Relaxed structures from a DFT study of a vacancy of Se in free-standing monolayer PdSe2 (pentagonal)

They can include metastable forms and reference structures, such as a clean host or a free molecule. Learned potentials proposed many of the starting structures, and made any amorphous part.

A slab (Pd24Se47, charge +2), relaxed in r2SCAN+rVV10:
71
Lattice="16.9274 11.692 0 -16.9274 11.692 0 0 0 18" pbc="T T F"
Se -14.213 10.183 8.128
Se -2.801 10.154 8.147
Se 2.809 4.329 8.216
Se -6.862 7.21 8.223
Se -1.196 7.173 8.168
Se 10.055 7.261 8.228
Se -8.488 10.157 8.166
Se 8.449 10.174 8.243
Se 14.017 10.19 8.18
Se -6.885 13.082 8.172
Se -1.183 13.105 8.239
Se 10.089 13.121 8.248
Se -8.495 16.009 8.184
Se -2.801 16.033 8.187
Se 4.374 18.922 8.245
Se -2.771 4.183 8.281
Se 4.393 7.262 8.291
Se 2.798 10.166 8.343
Se -12.594 13.078 8.285
Se 4.401 13.101 8.345
Se 8.488 15.996 8.298
Se -1.185 19.024 8.285
Se 2.782 16.046 8.397
Pd -14.889 12.473 8.751
Pd -3.409 6.482 8.919
Pd -11.957 9.481 8.917
Pd -6.259 9.451 8.915
Pd -9.104 12.388 8.939
Pd -3.423 12.385 8.911
Pd -6.265 15.309 8.916
Pd -0.703 21.329 8.941
Pd 5.014 3.619 8.968
Pd -9.083 6.549 8.993
Pd 2.181 6.523 9.018
Pd 7.845 6.547 8.977
Pd -0.616 9.425 8.975
Pd 10.682 9.482 8.978
Pd 7.874 12.4 9.033
Pd -0.618 15.348 9.045
Pd -3.421 18.256 8.956
Se -0.529 0.527 9.097
Pd -0.555 3.468 9.052
Pd 5.028 9.477 9.063
Pd 2.185 12.395 9.099
Pd 5.022 15.335 9.079
Pd 10.717 15.308 9.064
Pd 2.162 18.305 9.085
Pd 13.646 12.326 9.189
Se -4.026 8.739 9.62
Se -0.049 5.74 9.706
Se 5.636 5.835 9.735
Se -9.724 8.796 9.685
Se -11.324 11.674 9.708
Se -5.644 11.685 9.653
Se 11.367 11.714 9.665
Se -9.686 14.618 9.717
Se -4.042 14.618 9.658
Se -5.637 17.528 9.679
Se -4.044 20.463 9.725
Se 1.515 20.607 9.701
Se 1.673 2.91 9.759
Se -5.621 5.863 9.755
Se 1.571 8.741 9.817
Se 7.262 8.776 9.775
Se -0.053 11.67 9.778
Se 5.659 11.701 9.809
Se 7.256 14.628 9.814
Se -0.048 17.603 9.84
Se 5.625 17.577 9.769
Se -3.957 2.913 9.869
Se 1.567 14.625 9.872

A slab (Pd24Se47, charge +2), relaxed in r2SCAN+rVV10:
71
Lattice="16.9274 11.692 0 -16.9274 11.692 0 0 0 18" pbc="T T F"
Se 1.573 21.948 7.932
Se -2.803 10.207 8.144
Se -2.793 4.223 8.238
Se -1.187 7.224 8.175
Se -2.816 16.108 8.247
Se -0.919 0.94 8.337
Se -6.86 7.214 8.281
Se -8.509 10.175 8.311
Se 13.789 10.166 8.34
Se -1.186 13.194 8.303
Se 2.855 16.026 8.32
Se 4.645 18.861 8.33
Se -1.199 19.213 8.279
Se 2.751 4.263 8.446
Se 4.376 7.219 8.432
Se 2.808 10.167 8.408
Se -6.982 13.1 8.391
Se 4.437 13.066 8.394
Se 8.501 15.954 8.443
Se 10.023 7.256 8.547
Se 8.449 10.114 8.527
Se 10.092 13.057 8.479
Se -8.537 15.986 8.473
Pd -0.773 21.674 8.489
Se -12.791 12.925 8.631
Pd -3.402 6.52 8.909
Pd -3.424 12.437 8.948
Pd -15.222 12.492 8.898
Pd -6.249 9.468 8.964
Pd -0.625 9.478 8.986
Pd -0.598 15.457 9.04
Pd 2.374 18.329 8.982
Pd -0.599 3.527 9.05
Pd 2.148 6.515 9.142
Pd 2.193 12.419 9.121
Pd -6.277 15.313 9.12
Pd -3.401 18.312 9.11
Pd 4.931 3.527 9.201
Pd -9.023 6.511 9.152
Pd 5.003 9.447 9.21
Pd -9.189 12.363 9.18
Pd 7.865 12.357 9.238
Pd 5.054 15.293 9.159
Pd 10.734 15.293 9.166
Pd 7.804 6.509 9.265
Pd 10.658 9.465 9.34
Pd 13.604 12.351 9.283
Pd -11.946 9.313 9.389
Se -4.001 8.778 9.637
Se -5.621 11.683 9.736
Se -4.009 14.655 9.744
Se 0.093 17.783 9.686
Se 2.551 20.709 9.67
Se -0.112 5.797 9.768
Se -5.583 5.872 9.78
Se -0.044 11.72 9.798
Se 1.584 14.693 9.833
Se -3.912 2.967 9.897
Se 5.563 5.772 9.913
Se -9.609 8.766 9.867
Se 1.537 8.764 9.868
Se 5.616 11.686 9.949
Se -5.581 17.51 9.902
Se 5.703 17.493 9.948
Se 1.533 2.924 10.004
Se 7.194 8.742 10.033
Se 11.35 11.728 9.975
Se -9.759 14.575 9.978
Se 7.252 14.589 9.952
Se -4.032 20.459 10.042
Se -11.429 11.61 10.068

A slab (Pd24Se47, charge +2, net moment 2 μB), relaxed in r2SCAN+rVV10:
71
Lattice="16.9274 11.692 0 -16.9274 11.692 0 0 0 18" pbc="T T F"
Se -1.301 18.767 8.016
Se -14.238 10.205 8.144
Se -2.927 15.888 8.224
Se -1.231 13.033 8.328
Se 4.35 18.949 8.307
Se -0.892 1.283 8.395
Se -2.761 4.296 8.367
Se -6.889 7.243 8.372
Se -1.193 7.232 8.386
Se 10.081 7.235 8.378
Se -2.834 10.149 8.357
Se -8.514 10.178 8.376
Se 8.538 10.162 8.418
Se 14.484 10.213 8.398
Se -6.909 13.085 8.434
Se 4.411 13.1 8.397
Se 10.116 13.094 8.351
Se -8.499 16.005 8.438
Se 8.469 16.02 8.373
Se 2.767 16.06 8.381
Se 2.801 4.359 8.483
Se 4.419 7.265 8.48
Se 2.823 10.175 8.465
Se -12.59 13.113 8.454
Pd -14.908 12.478 8.837
Pd -3.43 18.167 8.915
Pd 10.818 9.47 9.041
Pd -0.676 15.29 9.024
Pd 2.097 18.324 9.038
Pd -3.426 6.529 9.093
Pd -9.12 6.56 9.102
Pd -12.011 9.496 9.055
Pd -6.292 9.464 9.142
Pd -3.456 12.369 9.119
Pd 7.905 12.401 9.136
Pd 13.693 12.37 9.101
Pd 4.997 15.342 9.119
Pd 10.704 15.311 9.121
Pd -0.571 3.594 9.219
Pd 4.999 3.632 9.22
Pd 2.198 6.574 9.247
Pd 7.867 6.559 9.184
Pd -0.617 9.471 9.15
Pd 5.06 9.494 9.197
Pd -9.138 12.392 9.172
Pd 2.194 12.418 9.168
Pd -6.278 15.312 9.179
Pd -0.192 22.454 9.229
Se 11.449 11.688 9.749
Se -0.137 17.594 9.652
Se -3.839 20.437 9.732
Se 1.413 20.636 9.687
Se -3.978 2.903 9.82
Se -9.787 8.787 9.831
Se -4.055 8.752 9.839
Se 5.578 17.581 9.837
Se 1.605 2.892 9.935
Se -5.644 5.855 9.866
Se -0.035 5.853 9.941
Se 7.297 8.801 9.938
Se -11.374 11.674 9.9
Se -5.669 11.685 9.917
Se -0.034 11.71 9.909
Se 5.676 11.732 9.89
Se -4.049 14.602 9.876
Se 7.233 14.64 9.865
Se 1.527 14.664 9.865
Se -5.602 17.561 9.867
Se 5.656 5.865 9.956
Se 1.588 8.808 9.984
Se -9.71 14.618 9.958

A slab (Pd24Se47), relaxed in r2SCAN+rVV10:
71
Lattice="16.9274 11.692 0 -16.9274 11.692 0 0 0 18" pbc="T T F"
Se -14.219 10.196 8.118
Se -2.816 10.155 8.148
Se -6.856 7.203 8.235
Se -1.19 7.193 8.194
Se -8.487 10.159 8.197
Se 14.043 10.19 8.184
Se -6.9 13.081 8.211
Se -1.203 13.117 8.226
Se -2.818 16.038 8.183
Se 4.366 18.942 8.21
Se -2.753 4.173 8.271
Se 4.392 7.249 8.325
Se 10.044 7.257 8.258
Se 2.801 10.169 8.332
Se 8.464 10.177 8.294
Se -12.633 13.086 8.322
Se 4.404 13.101 8.312
Se 10.097 13.086 8.288
Se -8.498 16.01 8.252
Se 8.501 15.998 8.291
Se 2.788 16.054 8.334
Se -1.205 19.036 8.269
Se 2.782 4.313 8.352
Se -0.729 0.939 8.627
Pd -3.401 6.479 8.922
Pd -6.262 9.448 8.94
Pd -11.966 9.489 8.921
Pd -3.432 12.39 8.919
Pd -14.907 12.458 8.859
Pd -0.675 21.295 8.9
Pd -9.083 6.546 8.986
Pd 7.839 6.546 9.028
Pd -0.628 9.45 8.971
Pd 10.685 9.477 9.028
Pd -9.12 12.384 8.968
Pd -6.268 15.31 8.959
Pd 5.017 15.338 9.041
Pd -0.626 15.36 9.007
Pd -3.426 18.264 8.971
Pd -0.551 3.505 9.099
Pd 4.993 3.613 9.057
Pd 2.18 6.536 9.084
Pd 5.021 9.477 9.072
Pd 2.187 12.406 9.067
Pd 7.869 12.402 9.054
Pd 10.721 15.29 9.062
Pd 2.166 18.306 9.055
Pd 13.648 12.319 9.163
Se -4.03 8.733 9.635
Se -9.744 8.783 9.683
Se -11.34 11.675 9.744
Se -5.641 11.679 9.683
Se -4.041 14.619 9.676
Se -5.634 17.532 9.715
Se 5.618 17.582 9.738
Se -4.029 20.474 9.748
Se 1.53 20.606 9.717
Se -5.6 5.838 9.757
Se -0.051 5.789 9.763
Se 5.634 5.841 9.8
Se 1.555 8.769 9.821
Se 7.245 8.777 9.8
Se -0.046 11.691 9.755
Se 5.646 11.712 9.809
Se 11.366 11.702 9.756
Se -9.704 14.6 9.761
Se 1.565 14.643 9.823
Se 7.242 14.636 9.791
Se -0.04 17.61 9.802
Se -3.957 2.901 9.864
Se 1.613 2.885 9.882

A slab (Pd24Se47), relaxed in r2SCAN+rVV10:
71
Lattice="16.9274 11.692 0 -16.9274 11.692 0 0 0 18" pbc="T T F"
Se -2.807 10.148 8.136
Se -14.208 10.191 8.119
Se -6.856 7.196 8.228
Se -1.183 7.186 8.189
Se 10.043 7.253 8.245
Se -8.488 10.152 8.192
Se 14.052 10.187 8.18
Se -6.901 13.076 8.192
Se -1.193 13.111 8.219
Se -8.5 16.006 8.244
Se -2.808 16.034 8.166
Se 4.374 18.936 8.221
Se -2.751 4.169 8.266
Se 4.398 7.245 8.341
Se 2.809 10.164 8.345
Se 8.462 10.173 8.299
Se -12.625 13.082 8.326
Se 4.41 13.096 8.329
Se 10.098 13.081 8.29
Se 2.797 16.049 8.342
Se 8.502 15.991 8.3
Se -1.197 19.032 8.261
Se 2.789 4.309 8.356
Se -0.734 0.935 8.624
Pd -3.395 6.475 8.915
Pd -6.258 9.443 8.925
Pd -11.958 9.484 8.928
Pd -3.426 12.384 8.9
Pd -14.899 12.453 8.856
Pd -6.266 15.305 8.937
Pd -0.668 21.29 8.897
Pd -9.079 6.54 8.992
Pd 7.843 6.541 9.03
Pd -0.622 9.443 8.969
Pd 10.687 9.471 9.017
Pd -9.116 12.379 8.964
Pd -0.621 15.354 9.002
Pd -3.421 18.259 8.953
Pd -0.547 3.498 9.095
Pd 4.999 3.608 9.064
Pd 2.184 6.531 9.09
Pd 5.028 9.472 9.09
Pd 2.191 12.402 9.077
Pd 7.873 12.396 9.066
Pd 5.023 15.333 9.057
Pd 10.725 15.285 9.063
Pd 2.171 18.302 9.056
Pd 13.651 12.314 9.159
Se -4.026 8.73 9.622
Se -5.594 5.835 9.749
Se -9.735 8.779 9.689
Se -11.333 11.671 9.749
Se -5.636 11.675 9.661
Se -4.038 14.614 9.652
Se -5.629 17.526 9.694
Se -4.027 20.465 9.734
Se 1.537 20.603 9.717
Se -0.048 5.782 9.76
Se 5.641 5.834 9.812
Se 1.557 8.763 9.828
Se 7.253 8.77 9.811
Se -0.045 11.686 9.754
Se 5.652 11.707 9.827
Se 11.37 11.693 9.752
Se -9.696 14.594 9.76
Se 1.567 14.64 9.827
Se 7.249 14.631 9.806
Se -0.037 17.605 9.797
Se 5.624 17.578 9.752
Se -3.951 2.896 9.861
Se 1.616 2.878 9.881

A slab (Pd24Se47, net moment 2 μB), relaxed in r2SCAN+rVV10:
71
Lattice="16.9274 11.692 0 -16.9274 11.692 0 0 0 18" pbc="T T F"
Se 10.053 7.232 8.116
Se 8.46 10.172 8.139
Se 14.156 10.206 8.104
Se -2.822 16 8.125
Se -6.859 7.226 8.191
Se -1.196 7.217 8.212
Se 4.398 7.244 8.214
Se -14.23 10.176 8.175
Se -8.492 10.162 8.175
Se -2.825 10.153 8.157
Se 2.807 10.171 8.205
Se -6.9 13.074 8.169
Se -1.22 13.087 8.167
Se 4.411 13.097 8.189
Se 10.091 13.1 8.164
Se -8.499 16 8.164
Se 2.796 16.028 8.221
Se 8.489 16.009 8.2
Se -1.202 18.927 8.151
Se 4.373 18.945 8.18
Se -2.761 4.244 8.269
Se 2.766 4.321 8.314
Se -12.63 13.086 8.312
Se -0.894 1.191 8.949
Pd -9.085 6.546 8.929
Pd -3.413 6.513 8.946
Pd 7.846 6.547 8.911
Pd -11.959 9.49 8.922
Pd -6.269 9.461 8.93
Pd -0.618 9.467 8.949
Pd 5.031 9.475 8.942
Pd 10.687 9.462 8.854
Pd -14.888 12.438 8.909
Pd -9.122 12.39 8.936
Pd -3.444 12.386 8.904
Pd 7.87 12.398 8.92
Pd -6.274 15.309 8.896
Pd -0.622 15.318 8.939
Pd 5.024 15.324 8.941
Pd -3.428 18.233 8.864
Pd -0.601 21.152 8.86
Pd 4.994 3.619 8.997
Pd 2.199 6.564 9.033
Pd 2.2 12.402 8.959
Pd 10.705 15.303 8.972
Pd 2.178 18.256 8.994
Pd 13.62 12.354 9.063
Pd -0.57 3.594 9.164
Se 11.332 11.676 9.616
Se -4.053 14.62 9.644
Se -5.646 17.543 9.625
Se -4.018 20.472 9.585
Se -5.63 5.845 9.713
Se 5.643 5.857 9.705
Se -9.735 8.774 9.663
Se -4.046 8.757 9.66
Se 1.595 8.805 9.746
Se 7.259 8.783 9.667
Se -11.332 11.682 9.732
Se -5.658 11.693 9.673
Se -0.024 11.704 9.7
Se 5.653 11.705 9.683
Se -9.701 14.618 9.702
Se 1.586 14.627 9.727
Se 7.246 14.622 9.691
Se -0.041 17.554 9.72
Se 5.623 17.559 9.678
Se -4.002 2.909 9.785
Se -0.016 5.884 9.801
Se 1.566 20.514 9.754
Se 1.636 2.924 9.896

A slab (Pd24Se47, charge +1, net moment 1 μB), relaxed in HSE06:
71
Lattice="17.0428 11.6918 0 -17.0428 11.6918 0 0 0 17" pbc="T T F"
Se 14.152 10.125 7.646
Se -6.913 7.209 7.742
Se -1.233 7.21 7.7
Se 4.426 7.249 7.723
Se 10.11 7.237 7.684
Se -2.843 10.147 7.675
Se -14.303 10.203 7.675
Se -8.543 10.157 7.725
Se 2.84 10.174 7.718
Se 8.528 10.164 7.685
Se -6.961 13.063 7.722
Se -1.243 13.092 7.692
Se 4.437 13.099 7.715
Se 10.151 13.101 7.699
Se -8.548 15.992 7.706
Se -2.854 16 7.663
Se 4.415 18.929 7.704
Se -1.218 18.953 7.713
Se -2.755 4.216 7.808
Se 2.827 4.327 7.78
Se -12.714 13.068 7.847
Se 2.828 16.039 7.761
Se 8.567 16.005 7.76
Se -0.882 1.137 8.435
Pd -3.44 6.497 8.447
Pd 7.897 6.544 8.433
Pd -12.045 9.479 8.432
Pd -6.312 9.451 8.45
Pd -0.625 9.461 8.43
Pd 5.065 9.48 8.446
Pd 10.748 9.464 8.417
Pd -3.468 12.385 8.415
Pd 7.924 12.396 8.438
Pd -14.968 12.466 8.438
Pd -6.318 15.301 8.421
Pd -0.636 15.332 8.437
Pd -3.455 18.239 8.414
Pd -0.676 21.176 8.376
Pd 5.033 3.619 8.498
Pd -9.146 6.544 8.465
Pd 2.215 6.562 8.486
Pd -9.187 12.387 8.468
Pd 2.214 12.405 8.453
Pd 5.058 15.329 8.461
Pd 10.788 15.298 8.506
Pd 2.203 18.274 8.496
Pd -0.539 3.561 8.626
Pd 13.717 12.321 8.56
Se -4.077 8.747 9.139
Se 11.42 11.698 9.118
Se -4.091 14.619 9.144
Se -5.674 17.535 9.131
Se -5.657 5.845 9.231
Se -0.009 5.862 9.217
Se 5.681 5.86 9.179
Se -9.819 8.778 9.167
Se 1.596 8.801 9.2
Se 7.291 8.785 9.167
Se -11.406 11.673 9.24
Se -5.684 11.687 9.174
Se -0.014 11.701 9.166
Se 5.696 11.713 9.171
Se -9.776 14.625 9.206
Se 1.577 14.633 9.204
Se 7.284 14.62 9.192
Se -0.015 17.568 9.215
Se 5.669 17.563 9.189
Se -4.091 20.456 9.165
Se 1.527 20.54 9.178
Se -4.018 2.88 9.283
Se 1.692 2.978 9.354

A slab (Pd24Se47), relaxed in HSE06:
71
Lattice="17.0428 11.6918 0 -17.0428 11.6918 0 0 0 17" pbc="T T F"
Se -1.218 7.202 7.716
Se -14.299 10.18 7.664
Se -8.545 10.156 7.735
Se -2.835 10.155 7.69
Se 14.175 10.175 7.735
Se -6.965 13.078 7.748
Se -2.834 16.03 7.725
Se 4.4 18.929 7.748
Se -2.778 4.199 7.792
Se -6.915 7.201 7.768
Se 4.421 7.247 7.84
Se 10.103 7.251 7.786
Se 2.837 10.167 7.846
Se 8.532 10.172 7.823
Se -1.229 13.111 7.758
Se 4.434 13.093 7.841
Se 10.159 13.08 7.818
Se -8.551 16.004 7.784
Se 8.563 15.994 7.825
Se -1.22 19.023 7.813
Se 2.814 4.312 7.859
Se -12.74 13.08 7.857
Se 2.827 16.039 7.851
Se -0.791 1.019 8.108
Pd -3.431 6.492 8.437
Pd -12.044 9.483 8.439
Pd -15.018 12.449 8.374
Pd -3.462 12.391 8.436
Pd -9.145 6.544 8.503
Pd 7.892 6.544 8.536
Pd -6.311 9.45 8.453
Pd -0.633 9.455 8.474
Pd 10.76 9.474 8.53
Pd -9.19 12.384 8.484
Pd -6.317 15.309 8.472
Pd -0.631 15.352 8.515
Pd -3.451 18.261 8.486
Pd -0.663 21.266 8.452
Pd -0.561 3.525 8.575
Pd 5.022 3.614 8.561
Pd 2.198 6.541 8.567
Pd 5.06 9.476 8.575
Pd 2.207 12.403 8.564
Pd 7.926 12.398 8.566
Pd 5.057 15.331 8.554
Pd 10.791 15.291 8.569
Pd 2.192 18.288 8.557
Pd 13.744 12.324 8.65
Se -4.077 8.744 9.135
Se -5.636 5.843 9.245
Se -0.036 5.811 9.23
Se -9.818 8.784 9.185
Se -11.42 11.678 9.237
Se -5.68 11.684 9.175
Se -0.03 11.695 9.235
Se 11.456 11.7 9.239
Se -4.086 14.622 9.173
Se -5.667 17.536 9.204
Se 5.668 17.577 9.237
Se -4.068 20.474 9.239
Se 1.553 20.572 9.224
Se -4 2.905 9.333
Se 1.604 2.9 9.336
Se 5.677 5.844 9.279
Se 1.561 8.774 9.285
Se 7.287 8.778 9.287
Se 5.697 11.711 9.297
Se -9.786 14.605 9.251
Se 1.572 14.641 9.296
Se 7.287 14.635 9.285
Se -0.02 17.599 9.288

A slab (Pd24Se47, charge -1, net moment 1 μB), relaxed in r2SCAN+rVV10:
71
Lattice="16.9274 11.692 0 -16.9274 11.692 0 0 0 18" pbc="T T F"
Se -2.833 10.16 8.137
Se 14.194 10.25 8.106
Se -2.815 15.993 8.142
Se -1.208 18.904 8.148
Se -2.768 4.238 8.232
Se -6.863 7.219 8.209
Se -1.193 7.229 8.18
Se 10.049 7.235 8.169
Se -14.255 10.183 8.214
Se -8.504 10.162 8.195
Se 8.479 10.181 8.208
Se -6.918 13.079 8.198
Se -1.222 13.086 8.175
Se 4.417 13.094 8.24
Se 10.11 13.089 8.218
Se -8.508 16.002 8.223
Se 8.498 16.004 8.231
Se 4.356 18.953 8.197
Se 4.399 7.244 8.277
Se 2.815 10.168 8.252
Se 2.798 16.026 8.255
Se 2.763 4.326 8.379
Se -12.681 13.089 8.37
Se -0.782 1.197 8.669
Pd -3.411 6.515 8.909
Pd -11.972 9.496 8.944
Pd -6.275 9.459 8.935
Pd -0.631 9.476 8.936
Pd 10.713 9.467 8.89
Pd -3.45 12.383 8.904
Pd -14.962 12.462 8.911
Pd -6.281 15.308 8.935
Pd -3.43 18.22 8.867
Pd -0.599 21.135 8.869
Pd -9.086 6.544 8.95
Pd 7.843 6.547 8.971
Pd 5.035 9.476 9.001
Pd -9.138 12.385 8.965
Pd 2.2 12.4 8.994
Pd 7.884 12.401 8.983
Pd -0.619 15.308 8.962
Pd 5.026 15.325 8.975
Pd 10.718 15.295 9.001
Pd 2.171 18.255 9.023
Pd -0.578 3.636 9.097
Pd 4.976 3.618 9.065
Pd 2.186 6.571 9.073
Pd 13.679 12.355 9.109
Se -4.044 8.755 9.641
Se 11.401 11.673 9.649
Se -3.98 20.475 9.566
Se -5.607 5.839 9.716
Se -9.745 8.771 9.68
Se 7.263 8.784 9.723
Se -5.659 11.686 9.678
Se -0.033 11.702 9.71
Se 5.661 11.707 9.736
Se -9.716 14.604 9.747
Se -4.056 14.613 9.66
Se 7.252 14.631 9.73
Se -5.643 17.541 9.664
Se -0.053 17.545 9.734
Se 5.617 17.567 9.693
Se -3.969 2.92 9.8
Se -0.048 5.9 9.798
Se 5.641 5.855 9.768
Se 1.566 8.805 9.767
Se -11.353 11.68 9.766
Se 1.586 14.623 9.758
Se 1.557 20.513 9.795
Se 1.548 2.913 9.894

A slab (Pd24Se47, charge -1, net moment 1 μB), relaxed in r2SCAN+rVV10:
71
Lattice="16.9274 11.692 0 -16.9274 11.692 0 0 0 18" pbc="T T F"
Se -14.12 10.163 8.015
Se -1.337 18.813 7.972
Se 4.35 18.951 8.242
Se -1.075 1.316 8.273
Se -2.79 4.309 8.314
Se -6.868 7.231 8.309
Se -8.472 10.167 8.277
Se -12.519 13.142 8.262
Se -6.865 13.091 8.337
Se 10.091 13.063 8.349
Se -2.86 15.94 8.267
Se 8.46 16.009 8.31
Se -1.187 7.238 8.431
Se 10.073 7.227 8.359
Se -2.811 10.147 8.399
Se 8.503 10.164 8.419
Se 14.482 10.232 8.358
Se -1.222 13.062 8.417
Se 4.381 13.105 8.421
Se -8.476 16.024 8.37
Se 2.755 16.081 8.401
Se 2.779 4.315 8.483
Se 4.399 7.248 8.499
Se 2.799 10.175 8.524
Pd -14.783 12.369 8.738
Pd -11.932 9.493 8.929
Pd -3.46 18.183 8.934
Pd -9.101 6.555 9.033
Pd 10.77 9.466 9.042
Pd -9.095 12.39 9.045
Pd 2.085 18.361 8.987
Pd -0.598 3.578 9.109
Pd 5.013 3.625 9.147
Pd -3.427 6.53 9.094
Pd -6.271 9.459 9.078
Pd -3.451 12.369 9.14
Pd 7.872 12.401 9.132
Pd 13.61 12.373 9.052
Pd -6.267 15.315 9.12
Pd -0.641 15.327 9.091
Pd 10.685 15.297 9.065
Pd 4.992 15.356 9.108
Pd -0.124 22.61 9.099
Pd 7.856 6.553 9.157
Pd -0.615 9.465 9.223
Pd 5.036 9.484 9.219
Pd 2.185 12.426 9.231
Pd 2.19 6.534 9.268
Se -0.149 17.663 9.645
Se 1.458 20.746 9.607
Se -11.336 11.694 9.738
Se -3.88 20.451 9.672
Se 1.537 2.751 9.832
Se -4.009 2.91 9.797
Se -5.646 5.83 9.815
Se -9.734 8.787 9.759
Se 11.4 11.666 9.795
Se 7.226 14.648 9.827
Se 5.592 17.602 9.783
Se -0.031 5.796 9.949
Se -4.069 8.749 9.867
Se 7.272 8.781 9.93
Se -5.677 11.682 9.859
Se 5.657 11.729 9.912
Se -9.692 14.598 9.851
Se -4.052 14.611 9.861
Se 1.551 14.69 9.923
Se -5.631 17.546 9.876
Se 5.655 5.839 9.955
Se 1.58 8.767 10.028
Se -0.03 11.711 9.981

A slab (Pd24Se47, charge -1, net moment 1 μB), relaxed in HSE06:
71
Lattice="17.0428 11.6918 0 -17.0428 11.6918 0 0 0 17" pbc="T T F"
Se 14.291 10.242 7.628
Se -1.243 18.851 7.648
Se -1.227 7.241 7.732
Se 10.107 7.226 7.736
Se -2.859 10.161 7.732
Se 8.548 10.178 7.748
Se -1.26 13.073 7.746
Se -2.837 15.975 7.729
Se 4.388 18.953 7.748
Se -2.794 4.26 7.773
Se -6.919 7.223 7.798
Se 4.427 7.24 7.812
Se -14.321 10.179 7.771
Se -8.557 10.163 7.803
Se 2.846 10.165 7.772
Se -6.981 13.073 7.815
Se 4.441 13.092 7.761
Se 10.178 13.088 7.765
Se -8.558 15.993 7.813
Se 2.832 16.019 7.774
Se 8.566 16.009 7.79
Se 2.8 4.323 7.916
Se -12.777 13.086 7.939
Se -0.792 1.234 8.144
Pd 10.789 9.467 8.408
Pd -15.075 12.47 8.438
Pd -3.461 18.212 8.395
Pd -0.611 21.106 8.385
Pd -9.151 6.545 8.505
Pd -3.442 6.524 8.459
Pd 7.893 6.549 8.514
Pd -12.052 9.495 8.495
Pd -6.323 9.461 8.519
Pd -0.638 9.48 8.47
Pd 5.071 9.477 8.506
Pd -9.209 12.387 8.549
Pd -3.484 12.383 8.486
Pd 2.22 12.398 8.497
Pd 7.941 12.401 8.499
Pd -6.329 15.308 8.517
Pd -0.622 15.296 8.493
Pd 5.062 15.324 8.485
Pd 10.792 15.297 8.537
Pd 2.19 18.25 8.525
Pd -0.583 3.65 8.586
Pd 5.006 3.622 8.612
Pd 2.203 6.574 8.576
Pd 13.784 12.367 8.595
Se -4.011 20.486 9.05
Se 11.501 11.676 9.138
Se -5.639 5.839 9.25
Se -9.828 8.768 9.231
Se -4.086 8.759 9.196
Se 1.575 8.81 9.246
Se 7.301 8.796 9.221
Se -5.696 11.689 9.25
Se -0.011 11.704 9.218
Se 5.708 11.712 9.216
Se -4.097 14.617 9.218
Se 1.598 14.623 9.238
Se 7.29 14.63 9.228
Se -0.044 17.54 9.21
Se -5.675 17.551 9.2
Se 5.657 17.564 9.203
Se -4.004 2.926 9.294
Se -0.033 5.915 9.283
Se 5.679 5.865 9.279
Se -11.44 11.685 9.306
Se -9.802 14.614 9.296
Se 1.565 20.493 9.291
Se 1.538 2.929 9.372

A slab (Pd24Se47, charge -1, net moment 1 μB), relaxed in HSE06:
71
Lattice="17.0428 11.6918 0 -17.0428 11.6918 0 0 0 17" pbc="T T F"
Se -1.361 18.757 7.464
Se -14.198 10.165 7.645
Se -2.865 15.945 7.839
Se 4.379 18.956 7.847
Se -1.12 1.31 7.857
Se -2.814 4.307 7.923
Se -6.928 7.234 7.942
Se -8.523 10.166 7.924
Se 14.543 10.262 7.895
Se -12.608 13.13 7.888
Se 10.144 13.068 7.944
Se 8.524 16.014 7.919
Se -1.218 7.231 8.012
Se 10.133 7.224 7.954
Se -2.832 10.141 7.997
Se 8.573 10.164 8.004
Se -6.927 13.087 7.967
Se -1.251 13.052 7.977
Se 4.41 13.102 7.982
Se -8.523 16.021 7.982
Se 2.79 16.078 7.957
Se 2.816 4.309 8.054
Se 4.428 7.243 8.067
Se 2.833 10.168 8.073
Pd -14.871 12.37 8.353
Pd -12.013 9.493 8.543
Pd -3.478 18.189 8.476
Pd 2.098 18.352 8.537
Pd -9.167 6.557 8.636
Pd 10.844 9.47 8.605
Pd 13.674 12.39 8.606
Pd -0.641 15.317 8.62
Pd -0.152 22.597 8.64
Pd -0.606 3.573 8.67
Pd 5.047 3.628 8.73
Pd -3.454 6.53 8.682
Pd 7.91 6.557 8.732
Pd -6.314 9.463 8.69
Pd -9.159 12.393 8.661
Pd -3.476 12.37 8.71
Pd 7.92 12.402 8.695
Pd -6.306 15.319 8.706
Pd 10.751 15.303 8.656
Pd 5.025 15.355 8.663
Pd 2.209 6.534 8.805
Pd -0.62 9.463 8.771
Pd 5.071 9.484 8.763
Pd 2.204 12.422 8.755
Se -0.149 17.65 9.139
Se -3.895 20.472 9.188
Se 1.442 20.721 9.15
Se -11.403 11.7 9.335
Se 11.466 11.674 9.344
Se 5.63 17.597 9.343
Se 1.547 2.783 9.377
Se -4.058 2.918 9.369
Se -5.676 5.834 9.395
Se -9.813 8.786 9.355
Se -4.1 8.754 9.438
Se -5.698 11.69 9.439
Se 5.695 11.732 9.439
Se -9.769 14.613 9.427
Se -4.078 14.62 9.4
Se 7.258 14.648 9.378
Se 1.558 14.684 9.426
Se -5.649 17.556 9.424
Se -0.014 5.802 9.473
Se 5.698 5.851 9.499
Se 1.587 8.772 9.536
Se 7.31 8.791 9.469
Se -0.015 11.712 9.49
